Relaxed structures from a DFT study of one Ti atom on free-standing monolayer 1H-MoS2 with a vacancy of one Mo and three of its S neighbours (cut from the upper face)

They can include metastable forms and reference structures, such as a clean host or a free molecule. Learned potentials proposed many of the starting structures, and made any amorphous part.

A slab (Mo26S51Ti, net moment 4 μB), relaxed in r2SCAN+rVV10:
78
Lattice="14.2758 8.2421 0 -14.2758 8.2421 0 0 0 17" pbc="T T F"
S 0.05 1.853 6.825
S -3.204 1.855 6.923
S -1.618 4.59 6.934
S -4.799 4.582 7.036
S 1.608 4.585 6.952
S 4.754 4.587 7.013
S 7.926 4.585 7.012
S -3.202 7.327 7.02
S -0.012 7.343 6.998
S 3.17 7.342 7.021
S 6.331 7.35 7.024
S 9.495 7.353 6.951
S -11.122 10.043 6.999
S -7.945 10.073 7.029
S -4.773 10.069 7.029
S -1.599 10.076 7.024
S 1.578 10.086 7.031
S 7.909 10.103 7.042
S -3.147 12.803 6.983
S 0.023 12.835 7.016
S -1.498 15.562 7.02
S -9.604 7.336 7.06
S -6.382 7.324 7.05
S 4.741 10.104 7.05
S 6.291 12.85 7.077
S 3.118 12.887 7.066
Ti -0.065 0.226 8.427
Mo -1.547 2.72 8.414
Mo 11.116 8.253 8.441
Mo 1.539 2.757 8.469
Mo -0.011 5.468 8.507
Mo 9.545 5.522 8.532
Mo -1.59 13.722 8.522
Mo -4.742 2.743 8.572
Mo 4.736 2.758 8.566
Mo -9.587 5.534 8.633
Mo -6.37 5.501 8.612
Mo -3.181 5.479 8.557
Mo 3.159 5.494 8.56
Mo 6.34 5.509 8.568
Mo -4.777 8.241 8.591
Mo -1.603 8.235 8.567
Mo 1.572 8.242 8.573
Mo -11.166 8.273 8.607
Mo -7.972 8.252 8.599
Mo 4.746 8.256 8.59
Mo 7.936 8.253 8.571
Mo -6.354 10.997 8.579
Mo -3.184 10.996 8.579
Mo -0.016 10.99 8.583
Mo 3.144 11.014 8.6
Mo 6.325 11.005 8.614
Mo 1.522 13.759 8.618
S -2.998 1.748 10.04
S -1.545 4.475 10.048
S -12.927 7.466 9.995
S 3.069 1.871 10.101
S 1.524 4.526 10.074
S -4.744 4.564 10.138
S 4.746 4.587 10.121
S 7.953 4.611 10.107
S -3.175 7.302 10.129
S -0.017 7.284 10.099
S 3.151 7.316 10.131
S 6.352 7.335 10.132
S 9.607 7.354 10.071
S -7.958 10.097 10.135
S -4.77 10.084 10.14
S -1.602 10.063 10.131
S 1.561 10.068 10.14
S 7.953 10.074 10.141
S -3.162 12.874 10.104
S -0.065 12.851 10.136
S -7.967 4.599 10.171
S -6.371 7.34 10.157
S -9.597 7.392 10.175
S 4.733 10.083 10.158
S 3.078 12.85 10.175

A slab (Mo26S51Ti, net moment 4 μB), relaxed in r2SCAN+rVV10:
78
Lattice="14.2758 8.2421 0 -14.2758 8.2421 0 0 0 17" pbc="T T F"
S -1.582 15.517 6.825
S 9.489 7.351 6.934
S 11.064 10.093 6.923
S 0.046 1.762 7.019
S -4.798 4.586 7.043
S -1.623 4.588 6.952
S 1.611 4.569 6.983
S 4.747 4.591 7.024
S 7.908 4.584 6.998
S -3.203 7.329 7.025
S -0.011 7.331 7.012
S 3.167 7.344 7.03
S 6.326 7.354 7.02
S -11.108 10.05 7.016
S -7.948 10.077 7.031
S -4.776 10.071 7.022
S -1.598 10.077 7.013
S 1.577 10.089 7.03
S 7.906 10.11 7.036
S -3.169 12.802 6.952
S 0.014 12.855 6.999
S -7.985 4.614 7.078
S -9.605 7.343 7.066
S -6.383 7.329 7.051
S 4.739 10.11 7.051
S 3.118 12.894 7.06
Mo -1.592 2.734 8.441
Mo 11.145 8.225 8.413
Ti 14.045 8.188 8.427
Mo 1.593 2.761 8.522
Mo -0.013 5.46 8.532
Mo 9.532 5.52 8.507
Mo -1.621 13.775 8.47
Mo 4.747 2.764 8.583
Mo -9.589 5.538 8.634
Mo -6.371 5.507 8.615
Mo -3.182 5.488 8.571
Mo 3.158 5.504 8.58
Mo 6.34 5.516 8.568
Mo -4.78 8.249 8.591
Mo -1.604 8.242 8.568
Mo 1.572 8.249 8.579
Mo -11.158 8.288 8.618
Mo -7.969 8.257 8.6
Mo 4.747 8.262 8.592
Mo 7.937 8.26 8.557
Mo -6.354 11.005 8.573
Mo -3.182 11.004 8.56
Mo -0.023 11.006 8.566
Mo 3.14 11.022 8.599
Mo 6.324 11.011 8.613
Mo 9.526 10.98 8.572
Mo 1.525 13.778 8.607
S 9.626 7.346 10.048
S -12.932 7.465 9.993
S 11.261 9.968 10.04
S 3.111 1.875 10.135
S -1.568 4.49 10.071
S 1.542 4.546 10.104
S -4.751 4.562 10.142
S 4.758 4.6 10.132
S 7.957 4.618 10.1
S -3.179 7.319 10.132
S -0.02 7.294 10.108
S 3.155 7.334 10.14
S 6.362 7.343 10.129
S -7.941 10.102 10.14
S -4.763 10.1 10.132
S -1.602 10.083 10.122
S 1.55 10.088 10.136
S 7.948 10.071 10.138
S -3.16 12.904 10.075
S -0.088 12.893 10.101
S -7.97 4.603 10.172
S -6.369 7.347 10.159
S -9.593 7.396 10.175
S 4.73 10.092 10.157
S 3.073 12.86 10.175

A slab (Mo26S51Ti), relaxed in r2SCAN+rVV10:
78
Lattice="14.2758 8.2421 0 -14.2758 8.2421 0 0 0 17" pbc="T T F"
S -3.179 1.842 6.89
S 0.067 1.791 6.877
S -1.593 4.567 6.91
S 1.632 4.561 6.922
S 9.53 7.347 6.909
S -3.128 12.799 6.922
S -1.512 15.539 6.875
S -7.957 4.6 7.027
S -4.768 4.576 6.992
S 4.777 4.577 6.971
S -9.577 7.328 7.013
S -6.355 7.318 7.001
S -3.174 7.316 6.977
S 0.015 7.322 6.96
S 3.194 7.33 6.977
S 6.358 7.342 6.976
S -11.094 10.031 6.959
S -7.92 10.066 6.981
S -4.746 10.062 6.977
S -1.57 10.068 6.971
S 1.604 10.077 6.981
S 4.766 10.096 7.001
S 7.934 10.093 6.992
S -6.328 12.819 6.96
S 0.047 12.843 6.959
S 3.146 12.882 7.012
Ti -0.051 0.034 8.359
Mo -1.551 2.706 8.4
Mo 1.591 2.74 8.45
Mo 11.163 8.242 8.399
Mo -1.572 13.745 8.449
Mo -4.726 2.735 8.527
Mo -3.155 5.473 8.522
Mo 0.015 5.45 8.478
Mo 3.184 5.486 8.522
Mo 6.367 5.502 8.521
Mo -4.751 8.236 8.543
Mo -1.575 8.229 8.521
Mo 1.598 8.235 8.528
Mo 4.773 8.248 8.542
Mo 7.964 8.247 8.522
Mo -9.509 10.989 8.526
Mo -6.327 10.992 8.528
Mo -3.154 10.993 8.522
Mo 0.01 10.992 8.526
Mo 3.168 11.008 8.55
Mo -4.707 13.755 8.477
Mo -9.56 5.525 8.584
Mo -6.344 5.495 8.564
Mo -7.944 8.245 8.55
Mo -11.141 8.262 8.56
Mo 6.35 10.998 8.564
Mo 1.556 13.769 8.56
S -3.01 1.744 10.006
S -1.532 4.472 10.021
S 1.564 4.521 10.043
S 9.643 7.342 10.02
S -12.892 7.449 9.98
S -3.128 12.879 10.043
S 3.117 1.853 10.069
S -7.942 4.591 10.122
S -4.726 4.558 10.096
S 4.778 4.581 10.078
S -6.344 7.335 10.109
S -3.15 7.303 10.084
S 0.009 7.279 10.058
S 3.18 7.314 10.087
S 6.382 7.328 10.084
S -9.569 7.382 10.125
S -7.924 10.088 10.089
S -4.739 10.083 10.087
S -1.573 10.065 10.078
S 1.583 10.07 10.088
S 4.757 10.078 10.108
S 7.971 10.065 10.095
S -6.294 12.846 10.058
S 3.104 12.847 10.125
S -0.041 12.867 10.069

A slab (Mo26S51Ti), relaxed in r2SCAN+rVV10:
78
Lattice="14.2758 8.2421 0 -14.2758 8.2421 0 0 0 17" pbc="T T F"
Ti 12.813 9.052 6.383
S -1.6 4.693 7.318
S 9.437 7.288 7.347
S 11.009 10.111 7.272
S 0.156 1.862 7.396
S 1.665 4.633 7.385
S 0.018 7.371 7.445
S -11.033 10.039 7.419
S -3.157 12.741 7.422
S 0.053 12.771 7.431
S -4.799 4.606 7.458
S 4.78 4.58 7.473
S -9.571 7.33 7.503
S -6.363 7.32 7.5
S -3.192 7.346 7.469
S 3.198 7.349 7.48
S 6.327 7.331 7.476
S -4.762 10.048 7.49
S -7.911 10.055 7.487
S -1.583 10.06 7.482
S 1.606 10.071 7.487
S 4.753 10.093 7.5
S 7.884 10.087 7.468
S -6.358 12.79 7.461
S 6.304 12.841 7.52
S 3.138 12.867 7.504
S -1.427 15.481 7.637
Mo -1.543 2.838 8.742
Mo 11.055 8.161 8.791
Mo 1.655 2.807 8.892
Mo 0.019 5.493 8.933
Mo -4.755 2.745 8.966
Mo -3.162 5.488 8.983
Mo 3.187 5.507 9.017
Mo 6.354 5.496 9.027
Mo -1.584 8.231 9.023
Mo 1.601 8.241 9.033
Mo 7.943 8.23 9.002
Mo -11.143 8.286 9.041
Mo -9.5 10.986 9.02
Mo -6.337 10.977 9.042
Mo -3.176 10.968 9.04
Mo 0.009 10.969 9.035
Mo -1.581 13.626 8.95
Mo -4.741 13.727 8.966
Mo 1.51 13.737 9.041
Mo -9.569 5.524 9.068
Mo -6.355 5.494 9.054
Mo -7.943 8.239 9.051
Mo -4.766 8.228 9.052
Mo 4.765 8.254 9.051
Mo 3.166 11.001 9.051
Mo 6.336 10.996 9.057
S -13.189 7.62 9.8
S -2.961 1.719 10.337
S 3.083 1.867 10.549
S -1.516 4.481 10.463
S 1.545 4.543 10.524
S 0.006 7.28 10.549
S 9.621 7.318 10.498
S -4.719 4.538 10.56
S -7.954 4.592 10.614
S 4.767 4.575 10.582
S -6.355 7.317 10.615
S -3.157 7.285 10.579
S 3.177 7.316 10.597
S 6.377 7.33 10.586
S -9.599 7.388 10.604
S -7.934 10.076 10.599
S -4.755 10.064 10.608
S -1.579 10.051 10.593
S 1.587 10.063 10.6
S 4.757 10.085 10.617
S 7.985 10.064 10.564
S -6.31 12.835 10.564
S -0.048 12.85 10.593
S -3.167 12.854 10.561
S 3.076 12.862 10.602

A slab (Mo26S51Ti), relaxed in r2SCAN+rVV10:
78
Lattice="14.2758 8.2421 0 -14.2758 8.2421 0 0 0 17" pbc="T T F"
S 0.064 1.843 6.825
S -3.191 1.846 6.922
S -1.604 4.581 6.933
S -4.785 4.572 7.035
S 1.622 4.575 6.951
S 4.767 4.577 7.012
S -6.368 7.315 7.05
S -3.188 7.318 7.019
S 0.002 7.333 6.997
S 3.184 7.333 7.02
S 6.345 7.341 7.023
S 9.509 7.344 6.95
S -11.108 10.034 6.999
S -7.931 10.063 7.029
S -4.759 10.059 7.029
S -1.585 10.067 7.023
S 1.592 10.076 7.03
S 4.755 10.095 7.05
S 7.923 10.094 7.042
S -6.336 12.817 7.011
S -3.134 12.794 6.982
S 0.037 12.826 7.016
S -1.485 15.553 7.018
S -9.59 7.327 7.06
S 6.305 12.84 7.077
S 3.132 12.878 7.065
Ti -0.053 0.215 8.428
Mo -1.533 2.71 8.413
Mo 11.13 8.243 8.44
Mo 1.553 2.748 8.469
Mo 0.003 5.459 8.506
Mo -1.577 13.714 8.521
Mo -4.718 13.755 8.531
Mo -4.728 2.734 8.572
Mo 4.75 2.749 8.565
Mo -6.356 5.491 8.612
Mo -3.167 5.47 8.556
Mo 3.173 5.485 8.559
Mo 6.353 5.5 8.567
Mo -7.958 8.243 8.598
Mo -4.764 8.232 8.591
Mo -1.589 8.226 8.567
Mo 1.586 8.232 8.572
Mo 4.759 8.247 8.59
Mo 7.95 8.244 8.57
Mo -11.152 8.264 8.607
Mo -6.34 10.988 8.578
Mo -3.17 10.987 8.579
Mo -0.002 10.981 8.582
Mo 3.158 11.005 8.599
Mo 6.339 10.996 8.614
Mo 1.537 13.75 8.618
Mo 4.703 13.767 8.633
S -2.984 1.738 10.04
S -1.532 4.465 10.047
S -12.914 7.457 9.993
S 3.083 1.861 10.1
S 1.538 4.517 10.074
S -4.73 4.555 10.138
S 4.76 4.578 10.121
S 7.967 4.602 10.106
S -3.161 7.293 10.128
S -0.003 7.274 10.098
S 3.165 7.306 10.131
S 6.366 7.326 10.131
S 9.62 7.345 10.07
S -7.944 10.088 10.135
S -4.756 10.075 10.139
S -1.588 10.053 10.131
S 1.574 10.058 10.139
S 7.967 10.065 10.141
S -0.051 12.842 10.135
S -3.149 12.865 10.103
S -6.357 7.331 10.156
S -9.583 7.383 10.175
S 4.747 10.074 10.158
S 3.092 12.841 10.175
S 6.322 12.832 10.171

A slab (Mo26S51Ti), relaxed in r2SCAN+rVV10:
78
Lattice="14.2758 8.2421 0 -14.2758 8.2421 0 0 0 17" pbc="T T F"
S -0.001 1.866 6.804
S -3.203 1.855 6.961
S 3.201 1.855 6.961
S -1.611 4.594 6.979
S 1.608 4.594 6.979
S -12.698 7.338 6.97
S -9.484 7.345 6.994
S 9.482 7.345 6.994
S 12.695 7.337 6.969
S -3.169 12.787 6.999
S -0.001 12.779 6.973
S 3.167 12.787 7
S -4.768 4.574 7.075
S 4.766 4.574 7.074
S 7.923 4.573 7.071
S -6.336 7.326 7.086
S -3.176 7.331 7.081
S -0.001 7.346 7.058
S 3.174 7.331 7.08
S 6.334 7.326 7.086
S -7.931 10.081 7.082
S -4.762 10.066 7.087
S -1.581 10.07 7.08
S 1.579 10.07 7.08
S 4.76 10.067 7.088
S 7.929 10.081 7.083
S 6.351 12.815 7.072
Ti -0.002 0.145 8.316
Mo -1.532 2.716 8.444
Mo 1.53 2.715 8.444
Mo -11.115 8.244 8.473
Mo 11.113 8.244 8.473
Mo -1.579 13.748 8.478
Mo 1.576 13.748 8.478
Mo -4.728 2.736 8.614
Mo 4.726 2.736 8.613
Mo -9.553 5.517 8.574
Mo -6.346 5.492 8.636
Mo -3.164 5.475 8.609
Mo -0.001 5.46 8.553
Mo 3.162 5.475 8.609
Mo 6.344 5.492 8.636
Mo 9.551 5.517 8.573
Mo -7.943 8.241 8.624
Mo -4.756 8.239 8.647
Mo -1.583 8.238 8.633
Mo 1.581 8.238 8.633
Mo 4.754 8.239 8.647
Mo 7.941 8.241 8.624
Mo -6.345 10.991 8.639
Mo -3.167 11 8.625
Mo -0.001 11.013 8.621
Mo 3.165 11 8.625
Mo 6.343 10.991 8.64
S -2.976 1.734 10.071
S 2.975 1.735 10.071
S -1.529 4.462 10.092
S 1.527 4.462 10.092
S -9.618 7.345 10.115
S 9.616 7.345 10.115
S -3.11 12.903 10.116
S 3.107 12.903 10.117
S -0.001 13.003 10.091
S -7.973 4.603 10.167
S -4.736 4.557 10.179
S 4.734 4.557 10.179
S 7.971 4.603 10.167
S -6.36 7.324 10.194
S -3.158 7.298 10.188
S -0.001 7.272 10.159
S 3.156 7.298 10.188
S 6.358 7.324 10.194
S -7.963 10.072 10.182
S -4.749 10.086 10.195
S -1.578 10.09 10.183
S 1.576 10.09 10.183
S 4.747 10.086 10.196
S 7.961 10.071 10.182
